Relaxed structures: MgAlSe2I

Shear strain was applied to MgAlSe2I between [001] and [010]. The strain is the decrease of the right angle between them, in hundredths of a radian. Indices refer to the conventional cell of the ordered crystal (P2/m). Only the atoms relaxed in the strained cells.

MgAlSe2I (P2/m), +1.8% shear strain between [001] and [010], relaxed in PBEsol (VASP):
{"group": "P-1", "cell": {"a": 3.693, "b": 4.609, "c": 8.067, "alpha": 79.37, "beta": 88.97, "gamma": 89.81}, "sites": [["Al", "1c", 0, 0.5, 0], ["I", "1b", 0, 0, 0.5], ["Mg", "1h", 0.5, 0.5, 0.5], ["Se", "2i", 0.4993, 0.6398, 0.1735]]}

MgAlSe2I (P2/m), +3.6% shear strain between [001] and [010], relaxed in PBEsol (VASP):
{"group": "P-1", "cell": {"a": 3.693, "b": 4.609, "c": 8.068, "alpha": 79.36, "beta": 87.94, "gamma": 89.62}, "sites": [["Al", "1c", 0, 0.5, 0], ["I", "1b", 0, 0, 0.5], ["Mg", "1h", 0.5, 0.5, 0.5], ["Se", "2i", 0.4986, 0.6401, 0.1736]]}

MgAlSe2I (P2/m), +5.4% shear strain between [001] and [010], relaxed in PBEsol (VASP):
{"group": "P-1", "cell": {"a": 3.694, "b": 4.609, "c": 8.07, "alpha": 79.36, "beta": 86.91, "gamma": 89.43}, "sites": [["Al", "1c", 0, 0.5, 0], ["I", "1b", 0, 0, 0.5], ["Mg", "1h", 0.5, 0.5, 0.5], ["Se", "2i", 0.4976, 0.6406, 0.1736]]}
